Relaxed surfaces of ZrTi2O6 (Pbcn)

Miller indices refer to the conventional cell with roughly a = 14.3 Å, b = 5.3 Å, c = 5.0 Å. A slab's termination, or an adsorbate's site, needn't be the most stable one. Unless it was free, the lattice is the bulk crystal's, which may come from another functional.

A (110) slab with CO added as an adsorbate (1 C, 49 O, 16 Ti and 8 Zr atoms), relaxed in r2SCAN with the first 22 atoms held:
74
Lattice="5.0006 0 0 0 15.2005 0 0 0 24.9356" pbc="T T F"
O 2.534 7.065 6.274
O 4.96 14.666 6.273
O 4.208 1.999 6.994
O 3.286 9.599 6.993
O 0.011 4.774 7.076
O 2.482 12.375 7.075
Ti 0.622 0.893 7.153
Ti 1.871 8.492 7.152
Zr 3.763 6.22 7.621
Zr 3.73 13.821 7.62
O 2.298 0.081 7.886
O 0.196 7.681 7.887
O 1.683 2.539 7.964
O 0.81 10.138 7.963
Ti 0.769 4.086 8.545
Ti 1.723 11.687 8.544
Ti 3.306 1.772 8.616
Ti 4.187 9.373 8.616
O 4.818 0.343 8.738
O 2.269 5.327 8.739
O 2.676 7.943 8.738
O 0.223 12.927 8.738
O 4.18 3.248 9.333
O 3.312 10.848 9.334
O 4.789 5.641 9.546
O 2.703 13.241 9.544
Zr 1.17 7.157 10.147
Zr 1.319 14.75 10.149
O 2.807 0.931 10.349
O 4.684 8.531 10.348
O 1.677 3.686 10.507
Ti 3.315 4.71 10.511
O 0.813 11.284 10.503
Ti 4.175 12.306 10.513
O 2.798 6.342 11.175
O 4.692 13.943 11.171
O 0.302 1.262 11.263
O 2.19 8.859 11.268
Ti 0.816 2.896 11.924
O 4.175 3.914 11.928
Ti 1.674 10.495 11.922
O 3.311 11.523 11.933
O 0.303 6.666 12.09
O 2.188 14.27 12.087
Zr 3.676 0.452 12.285
Zr 3.803 8.043 12.309
O 2.292 1.964 12.889
O 0.196 9.565 12.884
O 1.678 4.361 13.111
O 0.813 11.955 13.104
O 4.775 2.276 13.698
O 2.315 7.255 13.712
O 2.722 9.873 13.696
O 0.18 14.86 13.695
Ti 0.813 5.851 13.802
Ti 1.691 13.429 13.818
Ti 3.277 3.522 13.883
Ti 4.223 11.113 13.889
O 4.183 5.067 14.446
O 4.78 7.529 14.535
O 3.314 12.666 14.473
O 2.701 15.125 14.546
Zr 1.272 1.387 14.812
Zr 1.227 8.973 14.806
Ti 4.377 14.314 15.28
O 2.517 2.837 15.361
Ti 3.123 6.702 15.356
O 4.979 10.423 15.357
O 0.79 13.208 15.444
O 1.693 5.62 15.474
O 0.039 0.543 16.161
O 2.434 8.147 16.19
C 4.402 5.906 17.264
O 4.932 5.479 18.154

A (110) slab with H2O added as an adsorbate (2 H, 49 O, 16 Ti and 8 Zr atoms), relaxed in r2SCAN with the first 22 atoms held:
75
Lattice="5.0006 0 0 0 15.2005 0 0 0 24.9356" pbc="T T F"
O 2.534 7.065 6.274
O 4.96 14.666 6.273
O 4.208 1.999 6.994
O 3.286 9.599 6.993
O 0.011 4.774 7.076
O 2.482 12.375 7.075
Ti 0.622 0.893 7.153
Ti 1.871 8.492 7.152
Zr 3.763 6.22 7.621
Zr 3.73 13.821 7.62
O 2.298 0.081 7.886
O 0.196 7.681 7.887
O 1.683 2.539 7.964
O 0.81 10.138 7.963
Ti 0.769 4.086 8.545
Ti 1.723 11.687 8.544
Ti 3.306 1.772 8.616
Ti 4.187 9.373 8.616
O 4.818 0.343 8.738
O 2.269 5.327 8.739
O 2.676 7.943 8.738
O 0.223 12.927 8.738
O 4.179 3.248 9.332
O 3.31 10.847 9.335
O 4.788 5.642 9.543
O 2.703 13.241 9.544
Zr 1.168 7.164 10.138
Zr 1.318 14.748 10.148
O 2.806 0.931 10.348
O 4.682 8.529 10.345
O 1.676 3.69 10.513
Ti 3.315 4.712 10.512
O 0.812 11.284 10.5
Ti 4.173 12.305 10.514
O 2.794 6.342 11.179
O 4.692 13.943 11.171
O 0.3 1.263 11.265
O 2.185 8.852 11.273
Ti 0.816 2.893 11.928
O 4.175 3.913 11.928
Ti 1.671 10.493 11.916
O 3.309 11.524 11.934
O 0.299 6.655 12.074
O 2.187 14.268 12.085
Zr 3.674 0.448 12.286
Zr 3.787 8.03 12.329
O 2.294 1.967 12.888
O 0.191 9.57 12.867
O 1.673 4.369 13.131
O 0.815 11.952 13.104
O 4.78 2.279 13.702
O 2.294 7.229 13.735
O 2.721 9.855 13.688
O 0.185 14.86 13.695
Ti 0.793 5.864 13.761
Ti 1.695 13.424 13.819
Ti 3.284 3.523 13.885
Ti 4.224 11.104 13.884
O 4.159 5.081 14.434
O 4.733 7.548 14.465
O 3.318 12.661 14.472
O 2.706 15.124 14.541
Zr 1.276 1.386 14.815
Zr 1.217 8.948 14.781
O 4.98 10.406 15.347
Ti 4.382 14.312 15.277
O 2.515 2.839 15.359
Ti 3.115 6.677 15.43
O 0.795 13.203 15.443
O 1.62 5.653 15.534
O 0.044 0.537 16.161
O 2.404 8.146 16.206
H 0.387 5.922 16.522
O 4.505 6.186 16.947
H 4.694 6.834 17.632

A (110) slab with H2O added as an adsorbate (2 H, 49 O, 16 Ti and 8 Zr atoms), relaxed in r2SCAN with the first 22 atoms held:
75
Lattice="5.0006 0 0 0 15.2005 0 0 0 24.9356" pbc="T T F"
O 2.534 7.065 6.274
O 4.96 14.666 6.273
O 4.208 1.999 6.994
O 3.286 9.599 6.993
O 0.011 4.774 7.076
O 2.482 12.375 7.075
Ti 0.622 0.893 7.153
Ti 1.871 8.492 7.152
Zr 3.763 6.22 7.621
Zr 3.73 13.821 7.62
O 2.298 0.081 7.886
O 0.196 7.681 7.887
O 1.683 2.539 7.964
O 0.81 10.138 7.963
Ti 0.769 4.086 8.545
Ti 1.723 11.687 8.544
Ti 3.306 1.772 8.616
Ti 4.187 9.373 8.616
O 4.818 0.343 8.738
O 2.269 5.327 8.739
O 2.676 7.943 8.738
O 0.223 12.927 8.738
O 4.179 3.25 9.332
O 3.309 10.848 9.333
O 4.788 5.644 9.546
O 2.704 13.24 9.544
Zr 1.162 7.174 10.124
Zr 1.322 14.747 10.146
O 2.809 0.929 10.348
O 4.674 8.528 10.34
O 1.681 3.69 10.52
Ti 3.315 4.712 10.517
O 0.81 11.282 10.498
Ti 4.17 12.305 10.515
O 2.779 6.343 11.177
O 4.697 13.941 11.172
O 0.306 1.265 11.268
O 2.174 8.85 11.266
Ti 0.83 2.885 11.937
O 4.19 3.92 11.93
Ti 1.663 10.496 11.916
O 3.308 11.518 11.931
O 0.274 6.657 12.077
O 2.195 14.265 12.081
Zr 3.68 0.442 12.287
Zr 3.743 8.036 12.344
O 2.313 1.971 12.887
O 0.194 9.556 12.869
O 1.698 4.386 13.145
O 0.826 11.943 13.105
O 4.807 2.291 13.707
Ti 0.81 5.89 13.703
O 2.287 7.215 13.748
O 2.738 9.833 13.679
O 0.203 14.862 13.691
Ti 1.716 13.417 13.819
Ti 3.317 3.542 13.894
Ti 4.248 11.086 13.89
O 4.188 5.093 14.431
O 4.738 7.545 14.494
O 3.337 12.652 14.466
O 2.727 15.12 14.53
Zr 1.302 1.392 14.814
Zr 1.255 8.921 14.79
O 0.008 10.392 15.344
Ti 4.403 14.313 15.271
O 2.543 2.839 15.358
O 0.815 13.201 15.437
O 1.658 5.625 15.583
Ti 3.285 6.718 15.569
O 0.067 0.535 16.155
O 2.461 8.174 16.212
H 0.994 5.713 16.299
O 4.355 6.223 17.006
H 4.324 6.681 17.85

A (110) slab (48 O, 16 Ti and 8 Zr atoms), relaxed in r2SCAN with the first 22 atoms held:
72
Lattice="5.0006 0 0 0 15.2005 0 0 0 24.9356" pbc="T T F"
O 2.534 7.065 6.274
O 4.96 14.666 6.273
O 4.208 1.999 6.994
O 3.286 9.599 6.993
O 0.011 4.774 7.076
O 2.482 12.375 7.075
Ti 0.622 0.893 7.153
Ti 1.871 8.492 7.152
Zr 3.763 6.22 7.621
Zr 3.73 13.821 7.62
O 2.298 0.081 7.886
O 0.196 7.681 7.887
O 1.683 2.539 7.964
O 0.81 10.138 7.963
Ti 0.769 4.086 8.545
Ti 1.723 11.687 8.544
Ti 3.306 1.772 8.616
Ti 4.187 9.373 8.616
O 4.818 0.343 8.738
O 2.269 5.327 8.739
O 2.676 7.943 8.738
O 0.223 12.927 8.738
O 4.18 3.247 9.335
O 3.313 10.848 9.333
O 4.789 5.64 9.545
O 2.703 13.24 9.544
Zr 1.174 7.15 10.15
Zr 1.318 14.75 10.151
O 2.806 0.931 10.349
O 4.686 8.532 10.349
O 1.678 3.683 10.505
Ti 3.316 4.706 10.514
O 0.814 11.283 10.504
Ti 4.177 12.306 10.513
O 2.801 6.342 11.172
O 4.692 13.942 11.172
O 0.301 1.26 11.265
O 2.191 8.86 11.265
Ti 0.816 2.896 11.925
O 4.179 3.918 11.933
Ti 1.676 10.496 11.924
O 3.314 11.519 11.932
O 0.306 6.671 12.088
O 2.186 14.271 12.089
Zr 3.674 0.452 12.287
Zr 3.819 8.052 12.286
O 2.289 1.961 12.893
O 0.203 9.562 12.892
O 1.68 4.354 13.103
O 0.812 11.955 13.102
O 4.769 2.274 13.699
O 2.318 7.259 13.699
O 2.724 9.875 13.698
O 0.174 14.859 13.699
Ti 0.806 5.83 13.821
Ti 1.686 13.43 13.821
Ti 3.27 3.515 13.894
Ti 4.223 11.115 13.892
O 4.183 5.063 14.473
O 3.309 12.663 14.473
O 4.798 7.52 14.551
O 2.695 15.12 14.552
Zr 1.262 1.381 14.818
Zr 1.23 8.981 14.817
Ti 3.123 6.71 15.285
Ti 4.37 14.309 15.285
O 2.511 2.827 15.362
O 1.708 5.603 15.443
O 4.982 10.428 15.361
O 0.785 13.202 15.443
O 0.032 0.535 16.164
O 2.46 8.137 16.164
